Relaxed structures: P-3m1 PdTe2(0001) on F-43m AlSb(110)

11 cells of PdTe2(0001) on 6 of AlSb(110), with [5-4-10] along [1-1-1]; the film is strained by +4.8% and −1.8% in the plane and −1.5% along its normal. The learned potential PET-MAD placed the film on the substrate, for up to three pairs of terminations. DFT then relaxed up to 6 Å on each side of the interface, with the rest of the substrate held and the rest of the film rigid, and the same atoms of each slab alone.

The interface (66 Al, 33 Pd, 66 Sb and 66 Te atoms), relaxed in r2SCAN+rVV10:
231
Lattice="8.7189 6.1652 0 -8.7189 12.3304 0 0 0 50.4" pbc="T T F"
Sb 2.175 1.735 6.554
Sb -2.184 7.9 6.554
Sb 2.175 7.9 6.554
Sb 6.535 7.9 6.554
Sb -2.184 14.065 6.554
Sb 2.175 14.065 6.554
Al -0.007 0.486 7.364
Al -4.366 6.652 7.364
Al -0.007 6.652 7.364
Al 4.353 6.652 7.364
Al -4.366 12.817 7.364
Al -0.007 12.817 7.364
Al 2.182 3.056 8.881
Al -2.177 9.221 8.881
Al 2.182 9.221 8.881
Al 6.542 9.221 8.881
Al -2.177 15.386 8.881
Al 2.182 15.386 8.881
Sb 0.002 4.606 9.02
Sb 4.361 4.606 9.02
Sb -4.357 10.772 9.02
Sb 0.002 10.772 9.02
Sb 4.361 10.772 9.02
Sb 0.002 16.937 9.02
Sb 2.181 1.571 11.134
Sb -2.178 7.736 11.134
Sb 2.181 7.736 11.134
Sb 6.541 7.736 11.134
Sb -2.178 13.901 11.134
Sb 2.181 13.901 11.134
Al -0.001 0.02 11.18
Al -4.36 6.186 11.18
Al -0.001 6.186 11.18
Al 4.359 6.186 11.18
Al -4.36 12.351 11.18
Al -0.001 12.351 11.18
Al -2.18 3.083 13.337
Al 2.18 3.083 13.337
Sb 0 4.624 13.337
Sb 4.359 4.624 13.337
Al -6.539 9.248 13.337
Al -2.18 9.248 13.337
Al 2.18 9.248 13.337
Sb -4.359 10.789 13.337
Sb 0 10.789 13.337
Sb 4.359 10.789 13.337
Al -2.18 15.413 13.337
Sb 0 16.954 13.337
Al 0 0 15.517
Sb 2.18 1.541 15.517
Al -4.359 6.165 15.517
Al 0 6.165 15.517
Al 4.359 6.165 15.517
Sb -2.18 7.707 15.517
Sb 2.18 7.707 15.517
Sb 6.539 7.706 15.517
Al -4.359 12.33 15.517
Al 0 12.33 15.517
Sb -2.18 13.872 15.517
Sb 2.18 13.872 15.517
Al -2.18 3.083 17.696
Al 2.18 3.083 17.696
Sb 0 4.624 17.696
Sb 4.359 4.624 17.696
Al -6.539 9.248 17.696
Al -2.18 9.248 17.696
Al 2.18 9.248 17.696
Sb -4.359 10.789 17.696
Sb 0 10.789 17.696
Sb 4.359 10.789 17.696
Al -2.18 15.413 17.696
Sb 0 16.954 17.696
Al 0 0 19.876
Sb 2.18 1.541 19.876
Al -4.359 6.165 19.876
Al 0 6.165 19.876
Al 4.359 6.165 19.876
Sb -2.18 7.707 19.876
Sb 2.18 7.707 19.876
Sb 6.539 7.706 19.876
Al -4.359 12.33 19.876
Al 0 12.33 19.876
Sb -2.18 13.872 19.876
Sb 2.18 13.872 19.876
Al -2.18 3.083 22.056
Al 2.18 3.083 22.056
Sb 0 4.624 22.056
Sb 4.359 4.624 22.056
Al -6.539 9.248 22.056
Al -2.18 9.248 22.056
Al 2.18 9.248 22.056
Sb -4.359 10.789 22.056
Sb 0 10.789 22.056
Sb 4.359 10.789 22.056
Al -2.18 15.413 22.056
Sb 0 16.954 22.056
Al 0.01 0.044 24.205
Sb 2.18 1.566 24.211
Al -0.033 6.171 24.248
Al 4.36 6.189 24.205
Sb -2.232 7.671 24.185
Sb 6.533 7.719 24.219
Al 0.038 12.298 24.247
Sb -2.146 13.818 24.181
Sb 2.189 13.88 24.242
Sb 2.165 7.694 24.25
Al -4.371 12.339 24.25
Al 4.322 12.287 24.267
Al 2.173 3.201 26.309
Sb 4.444 4.555 26.285
Al -2.273 9.262 26.298
Al -2.07 15.402 26.295
Al -6.555 9.287 26.41
Al 6.497 9.28 26.378
Sb -0.035 10.681 26.37
Sb 0.04 17.017 26.37
Sb -0.065 4.65 26.461
Al 2.17 9.193 26.471
Sb 4.302 10.777 26.501
Sb -4.389 10.866 26.483
Sb 6.541 7.536 28.395
Sb 2.259 1.682 28.457
Sb 2.181 7.334 28.473
Al -4.127 12.696 28.454
Sb 2.004 13.828 28.499
Al 4.448 5.843 28.587
Al -0.303 6.315 28.556
Sb -2.377 7.946 28.553
Al -0.111 12.181 28.556
Al -8.578 12.374 28.563
Al 4.263 12.453 28.605
Sb -1.941 14.145 28.583
Te 5.579 4.662 30.703
Te -0.332 10.454 30.65
Te 1.939 3.363 30.81
Te 3.747 11.39 31.04
Te -7.703 11.742 31.001
Te 6.741 8.535 31.078
Te -3.663 12.819 31.12
Te -0.997 6.241 31.199
Te -4.28 9.112 31.195
Te 0.509 14.202 31.202
Te 2.707 7.568 31.284
Pd -4.496 15.204 32.227
Pd 0.368 1.717 32.307
Pd 5.117 6.807 32.365
Pd 1.85 9.8 32.375
Pd -1.219 12.413 32.356
Pd -2.75 4.61 32.456
Pd 1.213 5.741 32.533
Pd -2.021 8.529 32.497
Pd 2.809 13.573 32.502
Pd -0.41 16.314 32.508
Pd -5.164 11.242 32.575
Te -2.127 14.674 33.647
Te -0.369 3.968 33.722
Te 3.529 5.079 33.7
Te 7.456 6.201 33.707
Te 1.056 11.926 33.738
Te -6.023 13.542 33.737
Te 4.371 9.05 33.826
Te -2.775 10.703 33.832
Te -3.642 6.788 33.908
Te 0.255 8.195 33.852
Te -6.7 9.554 33.932
Te 1.853 3.436 36.188
Te 5.817 4.556 36.188
Te -1.317 6.238 36.188
Te 2.646 7.359 36.188
Te 6.609 8.48 36.188
Te -4.488 9.04 36.188
Te -0.524 10.161 36.188
Te 3.439 11.282 36.188
Te -7.658 11.842 36.188
Te -3.695 12.963 36.188
Te 0.268 14.084 36.188
Pd 0.223 1.742 37.524
Pd -2.948 4.545 37.524
Pd 1.016 5.666 37.524
Pd 4.979 6.787 37.524
Pd -2.155 8.468 37.524
Pd 1.808 9.589 37.524
Pd -5.325 11.27 37.524
Pd -1.362 12.391 37.524
Pd 2.601 13.512 37.524
Pd -4.533 15.194 37.524
Pd -0.57 16.315 37.524
Te -0.613 3.971 38.861
Te 3.35 5.092 38.861
Te 7.313 6.213 38.861
Te -3.784 6.773 38.861
Te 0.179 7.894 38.861
Te 4.142 9.015 38.861
Te -2.991 10.696 38.861
Te 0.972 11.817 38.861
Te -6.162 13.499 38.861
Te -2.199 14.62 38.861
Te 1.765 15.741 38.861
Te 1.7 3.384 41.268
Te 5.663 4.505 41.268
Te -1.47 6.186 41.268
Te 2.493 7.308 41.268
Te 6.456 8.428 41.268
Te -4.641 8.989 41.268
Te -0.678 10.11 41.268
Te 3.286 11.231 41.268
Te -7.811 11.791 41.268
Te -3.848 12.912 41.268
Te 0.115 14.033 41.268
Pd 0.068 1.689 42.583
Pd -3.102 4.492 42.583
Pd 0.861 5.613 42.583
Pd 4.824 6.734 42.583
Pd -2.31 8.415 42.583
Pd 1.654 9.536 42.583
Pd -5.48 11.217 42.583
Pd -1.517 12.338 42.583
Pd 2.446 13.459 42.583
Pd -4.688 15.141 42.583
Pd -0.724 16.262 42.583
Te -0.776 3.914 43.91
Te 3.187 5.035 43.91
Te 7.15 6.156 43.91
Te -3.947 6.716 43.91
Te 0.016 7.837 43.91
Te 3.979 8.958 43.91
Te -3.154 10.639 43.91
Te 0.809 11.76 43.91
Te -6.325 13.442 43.91
Te -2.362 14.563 43.91
Te 1.602 15.684 43.91

The strained slab of P-3m1 PdTe2(0001) alone (33 Pd and 66 Te atoms), relaxed in r2SCAN+rVV10:
99
Lattice="8.7189 6.1652 0 -8.7189 12.3304 0 0 0 25.92" pbc="T T F"
Te 2.004 3.496 6.573
Te 5.967 4.616 6.573
Te -1.167 6.298 6.574
Te 2.796 7.419 6.574
Te 6.76 8.54 6.574
Te -4.336 9.101 6.575
Te -0.374 10.222 6.574
Te 3.589 11.343 6.574
Te -7.508 11.902 6.573
Te -3.544 13.024 6.574
Te 0.419 14.145 6.574
Pd 0.366 1.795 7.902
Pd -2.805 4.598 7.903
Pd 1.158 5.718 7.903
Pd 5.121 6.839 7.902
Pd -2.011 8.521 7.903
Pd 1.951 9.642 7.903
Pd -5.182 11.324 7.903
Pd -1.219 12.445 7.903
Pd 2.744 13.566 7.903
Pd -4.39 15.247 7.903
Pd -0.427 16.368 7.903
Te -0.474 4.023 9.217
Te 3.49 5.144 9.217
Te 7.454 6.265 9.217
Te -3.643 6.826 9.217
Te 0.319 7.946 9.216
Te 4.283 9.066 9.217
Te -2.85 10.749 9.217
Te 1.113 11.87 9.217
Te -6.021 13.552 9.218
Te -2.058 14.672 9.217
Te 1.905 15.793 9.217
Te 1.835 3.441 11.624
Te 5.798 4.561 11.624
Te -1.336 6.243 11.624
Te 2.627 7.364 11.624
Te 6.59 8.485 11.624
Te -4.506 9.045 11.624
Te -0.543 10.166 11.624
Te 3.42 11.287 11.624
Te -7.677 11.848 11.624
Te -3.714 12.969 11.624
Te 0.249 14.089 11.624
Pd 0.204 1.747 12.961
Pd -2.966 4.55 12.961
Pd 0.997 5.671 12.961
Pd 4.96 6.792 12.961
Pd -2.174 8.473 12.961
Pd 1.789 9.594 12.961
Pd -5.344 11.275 12.961
Pd -1.381 12.396 12.961
Pd 2.582 13.517 12.961
Pd -4.552 15.199 12.961
Pd -0.588 16.32 12.961
Te -0.632 3.976 14.297
Te 3.331 5.097 14.297
Te 7.294 6.218 14.297
Te -3.802 6.778 14.297
Te 0.161 7.899 14.297
Te 4.124 9.02 14.297
Te -3.01 10.701 14.297
Te 0.953 11.822 14.297
Te -6.18 13.504 14.297
Te -2.217 14.625 14.297
Te 1.746 15.746 14.297
Te 1.682 3.389 16.704
Te 5.645 4.51 16.704
Te -1.489 6.191 16.704
Te 2.474 7.313 16.704
Te 6.437 8.433 16.704
Te -4.659 8.994 16.704
Te -0.696 10.115 16.704
Te 3.267 11.236 16.704
Te -7.83 11.796 16.704
Te -3.867 12.917 16.704
Te 0.096 14.038 16.704
Pd 0.05 1.694 18.02
Pd -3.121 4.497 18.02
Pd 0.842 5.618 18.02
Pd 4.805 6.739 18.02
Pd -2.328 8.42 18.02
Pd 1.635 9.541 18.02
Pd -5.499 11.222 18.02
Pd -1.536 12.343 18.02
Pd 2.427 13.464 18.02
Pd -4.706 15.146 18.02
Pd -0.743 16.267 18.02
Te -0.795 3.919 19.347
Te 3.168 5.04 19.347
Te 7.131 6.161 19.347
Te -3.966 6.721 19.347
Te -0.002 7.842 19.347
Te 3.961 8.963 19.347
Te -3.173 10.644 19.347
Te 0.79 11.765 19.347
Te -6.343 13.447 19.347
Te -2.38 14.568 19.347
Te 1.583 15.689 19.347
